Relaxed structures from a DFT study of MeNH2 adsorbed on Ru(0001), with a quarter layer of O in hcp hollows (2×2)

They can include metastable forms and reference structures, such as a clean host or a free molecule. Learned potentials proposed many of the starting structures, and made any amorphous part.

A slab (CH5NO4Ru64), relaxed in r2SCAN+rVV10 with the first 32 atoms held:
75
Lattice="10.788 0 0 -5.394 9.3427 0 0 0 24" pbc="T T F"
Ru 0 1.557 5
Ru 2.697 1.557 5
Ru 5.394 1.557 5
Ru 8.091 1.557 5
Ru -1.349 3.893 5
Ru 1.349 3.893 5
Ru 4.045 3.893 5
Ru 6.743 3.893 5
Ru -2.697 6.229 5
Ru 0 6.229 5
Ru 2.697 6.229 5
Ru 5.394 6.229 5
Ru -4.045 8.564 5
Ru -1.349 8.564 5
Ru 1.349 8.564 5
Ru 4.045 8.564 5
Ru 1.349 0.779 7.126
Ru 4.045 0.779 7.126
Ru 6.743 0.779 7.126
Ru 9.44 0.779 7.126
Ru 0 3.114 7.126
Ru 2.697 3.114 7.126
Ru 5.394 3.114 7.126
Ru 8.091 3.114 7.126
Ru -1.349 5.45 7.126
Ru 1.349 5.45 7.126
Ru 4.045 5.45 7.126
Ru 6.743 5.45 7.126
Ru -2.697 7.786 7.126
Ru 0 7.786 7.126
Ru 2.697 7.786 7.126
Ru 5.394 7.786 7.126
Ru 0.007 1.552 9.213
Ru 5.403 1.552 9.214
Ru -2.691 6.226 9.213
Ru 2.705 6.226 9.213
Ru 2.704 1.534 9.275
Ru 8.099 1.526 9.272
Ru -1.324 3.905 9.268
Ru 1.331 3.903 9.266
Ru 4.069 3.899 9.275
Ru 6.717 3.907 9.269
Ru 0.001 6.202 9.268
Ru 5.399 6.2 9.273
Ru -4.019 8.575 9.274
Ru -1.373 8.579 9.269
Ru 1.38 8.573 9.271
Ru 4.022 8.578 9.27
Ru 2.691 3.118 11.33
Ru 8.09 3.112 11.265
Ru -0.016 3.202 11.341
Ru 1.265 5.421 11.341
Ru 0.002 7.788 11.265
Ru 5.393 7.786 11.268
Ru 1.43 0.722 11.357
Ru 3.979 0.725 11.354
Ru 6.838 0.724 11.361
Ru 9.371 0.737 11.369
Ru 5.407 3.2 11.354
Ru -1.265 5.402 11.36
Ru 4.136 5.408 11.357
Ru 6.667 5.407 11.362
Ru -2.698 7.873 11.363
Ru 2.699 7.866 11.369
O 5.418 1.544 12.485
O 0.024 1.57 12.512
O -2.689 6.224 12.495
O 2.698 6.202 12.511
N 2.477 3.242 13.522
H 1.57 2.815 13.706
H 2.368 4.239 13.7
H 3.575 1.62 14.295
H 4.437 3.159 14.281
C 3.473 2.69 14.464
H 3.165 2.872 15.496

A slab (CH5NO4Ru64), relaxed in r2SCAN+rVV10 with the first 32 atoms held:
75
Lattice="10.788 0 0 -5.394 9.3427 0 0 0 24" pbc="T T F"
Ru 0 1.557 5
Ru 2.697 1.557 5
Ru 5.394 1.557 5
Ru 8.091 1.557 5
Ru -1.349 3.893 5
Ru 1.349 3.893 5
Ru 4.045 3.893 5
Ru 6.743 3.893 5
Ru -2.697 6.229 5
Ru 0 6.229 5
Ru 2.697 6.229 5
Ru 5.394 6.229 5
Ru -4.045 8.564 5
Ru -1.349 8.564 5
Ru 1.349 8.564 5
Ru 4.045 8.564 5
Ru 1.349 0.779 7.126
Ru 4.045 0.779 7.126
Ru 6.743 0.779 7.126
Ru 9.44 0.779 7.126
Ru 0 3.114 7.126
Ru 2.697 3.114 7.126
Ru 5.394 3.114 7.126
Ru 8.091 3.114 7.126
Ru -1.349 5.45 7.126
Ru 1.349 5.45 7.126
Ru 4.045 5.45 7.126
Ru 6.743 5.45 7.126
Ru -2.697 7.786 7.126
Ru 0 7.786 7.126
Ru 2.697 7.786 7.126
Ru 5.394 7.786 7.126
Ru 0.006 1.554 9.213
Ru 5.403 1.553 9.213
Ru -2.69 6.223 9.213
Ru 2.704 6.226 9.214
Ru 2.702 1.536 9.268
Ru 8.096 1.528 9.273
Ru -1.321 3.903 9.273
Ru 1.331 3.905 9.272
Ru 4.067 3.903 9.275
Ru 6.719 3.906 9.27
Ru 0.005 6.199 9.272
Ru 5.398 6.199 9.273
Ru -4.018 8.57 9.268
Ru -1.373 8.574 9.265
Ru 1.377 8.578 9.271
Ru 4.021 8.581 9.269
Ru 1.425 0.714 11.343
Ru 3.978 0.718 11.34
Ru 2.698 3.107 11.331
Ru 8.091 3.113 11.268
Ru 0.002 7.787 11.265
Ru 5.392 7.786 11.265
Ru 6.822 0.735 11.369
Ru 9.369 0.74 11.368
Ru -0.007 3.202 11.354
Ru 5.404 3.203 11.354
Ru -1.264 5.4 11.363
Ru 1.27 5.418 11.354
Ru 4.134 5.413 11.357
Ru 6.667 5.405 11.362
Ru -2.697 7.871 11.36
Ru 2.697 7.886 11.36
O 0.03 1.559 12.511
O 5.377 1.56 12.511
O -2.69 6.225 12.494
O 2.704 6.245 12.485
N 2.699 2.858 13.523
H 1.88 2.28 13.704
H 3.513 2.271 13.701
H 1.83 4.613 14.292
H 3.594 4.602 14.289
C 2.708 3.996 14.466
H 2.709 3.637 15.498

A slab (CH5NO4Ru64), relaxed in r2SCAN+rVV10 with the first 32 atoms held:
75
Lattice="10.788 0 0 -5.394 9.3427 0 0 0 24" pbc="T T F"
Ru 0 1.557 5
Ru 2.697 1.557 5
Ru 5.394 1.557 5
Ru 8.091 1.557 5
Ru -1.349 3.893 5
Ru 1.349 3.893 5
Ru 4.045 3.893 5
Ru 6.743 3.893 5
Ru -2.697 6.229 5
Ru 0 6.229 5
Ru 2.697 6.229 5
Ru 5.394 6.229 5
Ru -4.045 8.564 5
Ru -1.349 8.564 5
Ru 1.349 8.564 5
Ru 4.045 8.564 5
Ru 1.349 0.779 7.126
Ru 4.045 0.779 7.126
Ru 6.743 0.779 7.126
Ru 9.44 0.779 7.126
Ru 0 3.114 7.126
Ru 2.697 3.114 7.126
Ru 5.394 3.114 7.126
Ru 8.091 3.114 7.126
Ru -1.349 5.45 7.126
Ru 1.349 5.45 7.126
Ru 4.045 5.45 7.126
Ru 6.743 5.45 7.126
Ru -2.697 7.786 7.126
Ru 0 7.786 7.126
Ru 2.697 7.786 7.126
Ru 5.394 7.786 7.126
Ru 0.005 1.554 9.213
Ru 5.403 1.553 9.213
Ru -2.69 6.223 9.213
Ru 2.704 6.226 9.214
Ru 2.702 1.536 9.268
Ru 8.096 1.528 9.273
Ru -1.321 3.903 9.273
Ru 1.33 3.905 9.272
Ru 4.067 3.903 9.275
Ru 6.719 3.906 9.27
Ru 0.005 6.199 9.272
Ru 5.398 6.199 9.273
Ru -4.018 8.57 9.268
Ru -1.373 8.574 9.265
Ru 1.377 8.578 9.271
Ru 4.021 8.581 9.269
Ru 1.425 0.714 11.343
Ru 3.978 0.719 11.34
Ru 2.697 3.107 11.331
Ru 8.091 3.113 11.268
Ru 0.002 7.787 11.265
Ru 5.392 7.786 11.265
Ru 6.822 0.735 11.369
Ru 9.368 0.74 11.368
Ru -0.008 3.202 11.354
Ru 5.404 3.203 11.354
Ru -1.264 5.401 11.363
Ru 1.27 5.418 11.354
Ru 4.134 5.413 11.357
Ru 6.667 5.405 11.362
Ru -2.697 7.871 11.36
Ru 2.697 7.886 11.36
O 0.029 1.559 12.511
O 5.377 1.56 12.511
O -2.69 6.225 12.494
O 2.704 6.245 12.485
N 2.695 2.859 13.523
H 1.886 2.264 13.7
H 3.519 2.288 13.706
H 1.782 4.595 14.286
H 3.546 4.622 14.294
C 2.673 3.996 14.466
H 2.673 3.638 15.498

A slab (CH5NO4Ru64), relaxed in rev-vdW-DF2 with the first 32 atoms held:
75
Lattice="10.8452 0 0 -5.4226 9.3922 0 0 0 24.1272" pbc="T T F"
Ru 0 1.565 5.027
Ru 2.711 1.565 5.027
Ru 5.423 1.565 5.027
Ru 8.134 1.565 5.027
Ru -1.356 3.914 5.027
Ru 1.356 3.914 5.027
Ru 4.066 3.914 5.027
Ru 6.779 3.914 5.027
Ru -2.711 6.262 5.027
Ru 0 6.262 5.027
Ru 2.711 6.262 5.027
Ru 5.423 6.262 5.027
Ru -4.066 8.609 5.027
Ru -1.356 8.609 5.027
Ru 1.356 8.609 5.027
Ru 4.066 8.609 5.027
Ru 1.356 0.783 7.164
Ru 4.066 0.783 7.164
Ru 6.779 0.783 7.164
Ru 9.49 0.783 7.164
Ru 0 3.131 7.164
Ru 2.711 3.131 7.164
Ru 5.423 3.131 7.164
Ru 8.134 3.131 7.164
Ru -1.356 5.479 7.164
Ru 1.356 5.479 7.164
Ru 4.066 5.479 7.164
Ru 6.779 5.479 7.164
Ru -2.711 7.827 7.164
Ru 0 7.827 7.164
Ru 2.711 7.827 7.164
Ru 5.423 7.827 7.164
Ru 2.717 1.544 9.323
Ru 8.141 1.537 9.318
Ru 0.006 1.56 9.264
Ru 5.431 1.561 9.265
Ru -1.334 3.926 9.315
Ru 1.339 3.923 9.313
Ru 4.088 3.919 9.322
Ru 6.754 3.926 9.315
Ru 0 6.237 9.314
Ru 5.426 6.236 9.32
Ru -2.706 6.259 9.264
Ru 2.719 6.259 9.264
Ru -4.043 8.62 9.32
Ru -1.379 8.624 9.316
Ru 1.384 8.618 9.318
Ru 4.045 8.623 9.317
Ru 8.133 3.129 11.327
Ru 0.001 7.829 11.327
Ru 5.421 7.828 11.33
Ru 1.435 0.726 11.416
Ru 4.002 0.73 11.413
Ru 6.872 0.729 11.421
Ru 9.423 0.743 11.428
Ru 2.705 3.135 11.395
Ru -0.019 3.216 11.399
Ru 5.436 3.214 11.413
Ru -1.274 5.432 11.419
Ru 4.155 5.439 11.416
Ru 6.704 5.438 11.421
Ru 1.273 5.453 11.399
Ru -2.713 7.911 11.421
Ru 2.713 7.905 11.428
O 0.024 1.578 12.579
O 5.445 1.553 12.551
O 2.712 6.234 12.579
O -2.704 6.257 12.562
N 2.482 3.261 13.594
H 1.56 2.841 13.77
H 2.381 4.27 13.77
H 3.559 1.617 14.378
H 4.446 3.158 14.376
C 3.467 2.696 14.547
H 3.148 2.881 15.584

A slab (CH5NO4Ru64), relaxed in vdW-DF2 with the first 32 atoms held:
75
Lattice="11.1785 0 0 -5.5893 9.6809 0 0 0 24.8688" pbc="T T F"
Ru 0 1.613 5.181
Ru 2.795 1.613 5.181
Ru 5.589 1.613 5.181
Ru 8.384 1.613 5.181
Ru -1.398 4.034 5.181
Ru 1.398 4.034 5.181
Ru 4.191 4.034 5.181
Ru 6.987 4.034 5.181
Ru -2.795 6.455 5.181
Ru 0 6.455 5.181
Ru 2.795 6.455 5.181
Ru 5.589 6.455 5.181
Ru -4.191 8.874 5.181
Ru -1.398 8.874 5.181
Ru 1.398 8.874 5.181
Ru 4.191 8.874 5.181
Ru 1.398 0.807 7.384
Ru 4.191 0.807 7.384
Ru 6.987 0.807 7.384
Ru 9.782 0.807 7.384
Ru 0 3.227 7.384
Ru 2.795 3.227 7.384
Ru 5.589 3.227 7.384
Ru 8.384 3.227 7.384
Ru -1.398 5.647 7.384
Ru 1.398 5.647 7.384
Ru 4.191 5.647 7.384
Ru 6.987 5.647 7.384
Ru -2.795 8.068 7.384
Ru 0 8.068 7.384
Ru 2.795 8.068 7.384
Ru 5.589 8.068 7.384
Ru 0.006 1.609 9.541
Ru 5.596 1.609 9.541
Ru -2.79 6.452 9.539
Ru 2.802 6.452 9.541
Ru 2.8 1.59 9.616
Ru 8.391 1.578 9.608
Ru -1.371 4.049 9.604
Ru 1.379 4.045 9.605
Ru 4.215 4.041 9.616
Ru 6.958 4.05 9.603
Ru 0 6.423 9.603
Ru 5.592 6.422 9.609
Ru -4.162 8.887 9.609
Ru -1.425 8.892 9.603
Ru 1.432 8.886 9.609
Ru 4.164 8.89 9.605
Ru 2.79 3.23 11.746
Ru 8.383 3.225 11.666
Ru 0.001 8.07 11.666
Ru 5.587 8.069 11.67
Ru 1.49 0.74 11.77
Ru 4.113 0.743 11.766
Ru 7.094 0.745 11.779
Ru 9.7 0.758 11.785
Ru -0.02 3.329 11.754
Ru 5.605 3.327 11.766
Ru -1.303 5.593 11.774
Ru 1.299 5.614 11.753
Ru 4.297 5.6 11.77
Ru 6.9 5.599 11.776
Ru -2.796 8.166 11.776
Ru 2.797 8.163 11.785
O 0.027 1.628 12.92
O 5.608 1.603 12.894
O -2.787 6.449 12.907
O 2.796 6.425 12.92
N 2.576 3.348 14.045
H 1.674 2.907 14.232
H 2.454 4.345 14.229
H 3.712 1.732 14.83
H 4.551 3.288 14.824
C 3.596 2.799 15.004
H 3.282 2.973 16.035

A slab (CH5NO4Ru64), relaxed in RPBE with the first 32 atoms held:
75
Lattice="10.939 0 0 -5.4695 9.4735 0 0 0 24.336" pbc="T T F"
Ru 0 1.579 5.07
Ru 2.735 1.579 5.07
Ru 5.47 1.579 5.07
Ru 8.204 1.579 5.07
Ru -1.368 3.947 5.07
Ru 1.368 3.947 5.07
Ru 4.102 3.947 5.07
Ru 6.837 3.947 5.07
Ru -2.735 6.316 5.07
Ru 0 6.316 5.07
Ru 2.735 6.316 5.07
Ru 5.469 6.316 5.07
Ru -4.102 8.684 5.07
Ru -1.368 8.684 5.07
Ru 1.368 8.684 5.07
Ru 4.102 8.684 5.07
Ru 1.368 0.79 7.226
Ru 4.102 0.79 7.226
Ru 6.837 0.79 7.226
Ru 9.572 0.79 7.226
Ru 0 3.158 7.226
Ru 2.735 3.158 7.226
Ru 5.469 3.158 7.226
Ru 8.204 3.158 7.226
Ru -1.368 5.526 7.226
Ru 1.368 5.526 7.226
Ru 4.102 5.526 7.226
Ru 6.837 5.526 7.226
Ru -2.735 7.895 7.226
Ru 0 7.895 7.226
Ru 2.735 7.895 7.226
Ru 5.47 7.895 7.226
Ru 0.007 1.574 9.339
Ru 5.477 1.575 9.339
Ru -2.729 6.313 9.338
Ru 2.742 6.313 9.339
Ru 8.211 1.547 9.399
Ru 2.74 1.558 9.411
Ru -1.342 3.961 9.397
Ru 1.352 3.956 9.402
Ru 4.123 3.953 9.411
Ru 6.81 3.962 9.398
Ru 0.001 6.287 9.397
Ru 5.473 6.287 9.402
Ru -4.075 8.696 9.402
Ru -1.393 8.7 9.398
Ru 1.398 8.694 9.399
Ru 4.077 8.699 9.397
Ru 8.204 3.156 11.417
Ru 0.001 7.896 11.417
Ru 5.468 7.896 11.42
Ru 1.446 0.731 11.514
Ru 4.035 0.735 11.51
Ru 6.93 0.736 11.516
Ru 9.5 0.747 11.522
Ru -0.018 3.244 11.499
Ru 2.732 3.159 11.507
Ru 5.483 3.244 11.51
Ru -1.285 5.479 11.516
Ru 1.284 5.499 11.499
Ru 4.192 5.488 11.513
Ru 6.762 5.485 11.518
Ru -2.736 7.98 11.518
Ru 2.735 7.978 11.522
O 0.015 1.586 12.683
O 5.492 1.567 12.658
O -2.727 6.311 12.671
O 2.736 6.3 12.684
N 2.516 3.286 13.779
H 1.589 2.882 13.94
H 2.419 4.292 13.941
H 3.551 1.644 14.644
H 4.453 3.176 14.646
C 3.465 2.726 14.785
H 3.11 2.933 15.807
